Relaxed point defects in BeS (F-43m)

Each is one defect in a periodic cell, named by the atoms that it adds and removes. Nearby atoms may have rearranged, and its site needn't be the most stable one. Unless it was free, the lattice is the bulk crystal's, which may come from another functional.

Al in place of one Be atom (AlBe26S27, charge +1), relaxed in r2SCAN:
54
Lattice="-7.3036 0 7.3036 0 7.3036 7.3036 -7.3036 7.3036 0" pbc="T T T"
Be -2.472 2.475 0.036
Be -4.83 4.831 0.035
Be -4.865 2.438 2.446
Be -2.437 4.868 2.446
Be -2.469 0.032 2.476
Be -0.031 2.472 2.476
Be -7.272 4.833 2.476
Be -4.833 7.274 2.476
S -3.651 3.653 3.651
S -6.084 6.086 3.654
S -8.522 8.524 3.654
Be -4.832 0.027 4.837
Be -7.277 2.473 4.837
Be -0.025 4.832 4.837
Be -2.471 7.279 4.837
Be -2.438 2.439 4.874
Be -9.73 4.878 4.879
Be -4.864 4.867 4.874
Be -7.303 7.305 4.882
Be -4.876 9.731 4.879
S -6.087 3.657 6.083
S -8.52 6.089 6.083
S -3.653 6.088 6.083
S -10.953 8.521 6.083
S -6.086 8.521 6.083
S -8.519 10.953 6.083
Be -4.835 2.471 7.282
Be -2.468 4.835 7.282
Be -7.304 4.879 7.308
Be -9.73 7.304 7.308
Be -4.876 7.306 7.308
Be -7.302 9.73 7.308
S -8.522 3.659 8.519
S -10.95 6.086 8.519
S -6.087 6.089 8.514
S -8.519 8.52 8.514
S -3.656 8.524 8.519
S -10.955 10.957 8.518
S -6.084 10.951 8.519
S -13.326 8.587 8.587
S -8.584 13.326 8.587
Be -4.875 4.878 9.733
Be -7.303 7.305 9.734
Be -9.731 9.732 9.733
S -8.52 6.088 10.949
S -10.955 8.526 10.949
S -6.086 8.522 10.948
S -13.385 10.956 10.949
S -8.525 10.957 10.949
S -10.954 13.387 10.949
S -8.592 8.595 13.319
S -13.318 13.318 13.319
S -10.955 10.957 13.38
Al -7.303 7.305 14.603

Al in place of one Be atom (AlBe26S27, charge -1), loosely relaxed in r2SCAN:
54
Lattice="-7.3036 0 7.3036 0 7.3036 7.3036 -7.3036 7.3036 0" pbc="T T T"
Be -4.864 2.44 2.439
Be -7.28 4.844 2.508
Be -9.763 7.33 2.508
S -3.653 3.653 3.649
S -6.079 6.094 3.653
S -8.513 8.531 3.651
Be -7.274 2.504 4.844
Be -12.103 7.334 4.845
Be -9.74 4.869 4.872
Be -4.892 4.871 4.879
Be -7.305 7.304 4.872
Be -9.737 9.717 4.879
Be -0.126 4.967 4.979
Be -2.341 7.188 4.973
S -6.084 3.661 6.09
S -8.524 6.084 6.081
S -3.716 6.072 6.079
S -10.948 8.524 6.09
S -6.085 8.524 6.08
S -8.537 10.89 6.081
Al -0.487 6.817 6.82
Be -2.326 4.977 7.189
Be -9.759 2.489 7.33
Be -12.118 4.848 7.329
Be -7.307 4.868 7.313
Be -9.74 7.302 7.313
Be -4.886 7.291 7.296
Be -7.318 9.723 7.297
Be -12.194 9.718 7.36
S -8.521 3.652 8.525
S -10.955 6.087 8.524
S -6.087 6.086 8.516
S -13.426 8.486 8.48
S -8.524 8.524 8.518
S -3.648 8.515 8.514
S -10.956 10.96 8.491
S -6.091 10.961 8.514
S -8.595 13.315 8.731
Be -9.732 4.877 9.729
Be -7.313 7.297 9.724
Be -12.196 7.35 9.718
Be -14.561 9.717 9.719
Be -9.786 9.729 9.73
Be -12.183 12.128 9.731
S -8.524 6.087 10.888
S -6.082 8.525 10.948
S -8.534 10.946 10.943
S -10.963 13.379 10.944
S -10.95 8.492 10.955
S -13.419 10.966 10.956
Be -12.184 9.73 12.134
S -8.584 8.729 13.306
S -13.185 13.328 13.306
S -10.967 10.944 13.377

Al in place of one Be atom (AlBe26S27, atomic moments summing to 0.2 μB), relaxed in HSE06:
54
Lattice="-7.3036 0 7.3036 0 7.3036 7.3036 -7.3036 7.3036 0" pbc="T T T"
Be -2.45 2.466 0.043
Be -4.842 4.85 0.042
Al -7.305 7.312 0.032
Be -4.869 2.442 2.441
Be -2.448 0.036 2.467
Be -0.023 2.467 2.469
Be -7.272 4.847 2.47
Be -4.842 7.281 2.467
S -3.646 3.658 3.653
S -6.083 6.095 3.656
S -8.513 8.524 3.657
Be -4.841 0.029 4.842
Be -7.277 2.467 4.843
Be -0.019 4.849 4.844
Be -2.451 7.287 4.841
Be -9.724 4.882 4.878
Be -4.871 4.875 4.881
Be -7.299 7.31 4.894
Be -9.725 9.744 4.881
Be -4.873 9.738 4.879
S -6.083 3.661 6.085
S -8.518 6.088 6.087
S -3.65 6.093 6.085
S -10.947 8.526 6.085
S -6.08 8.531 6.087
S -8.514 10.959 6.085
Be -4.84 2.47 7.287
Be -2.452 4.845 7.286
Be -7.297 4.884 7.311
Be -9.717 7.311 7.31
Be -4.88 7.308 7.309
Be -7.302 9.735 7.311
S -8.514 3.661 8.521
S -10.944 6.092 8.521
S -6.083 6.096 8.521
S -8.514 8.524 8.521
S -3.653 8.526 8.521
S -10.951 10.961 8.524
S -6.082 10.959 8.521
S -13.305 8.606 8.596
S -8.597 13.313 8.597
Be -9.727 4.873 9.745
Be -4.876 4.882 9.747
Be -7.299 7.31 9.747
Be -9.72 9.737 9.747
S -8.518 6.087 10.951
S -10.951 8.524 10.954
S -6.079 8.532 10.951
S -13.382 10.963 10.956
S -8.518 10.961 10.957
S -10.95 13.399 10.954
S -8.59 8.593 13.318
S -13.315 13.333 13.323
S -10.951 10.961 13.388

Al in place of one Be atom (AlBe26S27, charge -1), loosely relaxed in HSE06:
54
Lattice="-7.3036 0 7.3036 0 7.3036 7.3036 -7.3036 7.3036 0" pbc="T T T"
Be -4.865 2.439 2.437
Be -7.276 4.84 2.51
Be -9.766 7.332 2.511
S -3.655 3.651 3.649
S -6.078 6.094 3.653
S -8.513 8.532 3.652
Be -7.271 2.506 4.841
Be -12.1 7.337 4.841
Be -9.739 4.869 4.874
Be -4.893 4.87 4.878
Be -7.305 7.303 4.872
Be -9.739 9.715 4.878
Be -0.128 4.968 4.982
Be -2.341 7.187 4.973
S -6.084 3.661 6.091
S -8.524 6.085 6.082
S -3.714 6.071 6.078
S -10.948 8.525 6.091
S -6.085 8.524 6.078
S -8.539 10.89 6.08
Al -0.493 6.811 6.814
Be -2.319 4.983 7.184
Be -9.762 2.491 7.333
Be -12.116 4.846 7.332
Be -7.307 4.868 7.312
Be -9.74 7.302 7.313
Be -4.887 7.291 7.296
Be -7.318 9.722 7.298
Be -12.194 9.719 7.363
S -8.52 3.653 8.527
S -10.954 6.087 8.525
S -6.086 6.084 8.517
S -13.424 8.488 8.482
S -8.525 8.524 8.519
S -3.65 8.514 8.513
S -10.958 10.958 8.491
S -6.092 10.959 8.513
S -8.601 13.309 8.745
Be -9.733 4.875 9.729
Be -7.312 7.297 9.723
Be -12.196 7.352 9.719
Be -14.558 9.717 9.72
Be -9.788 9.732 9.731
Be -12.181 12.125 9.732
S -8.523 6.087 10.892
S -6.082 8.525 10.947
S -8.533 10.948 10.945
S -10.962 13.38 10.947
S -10.953 8.493 10.952
S -13.418 10.964 10.953
Be -12.184 9.731 12.131
S -8.592 8.741 13.297
S -13.172 13.32 13.297
S -10.966 10.945 13.379
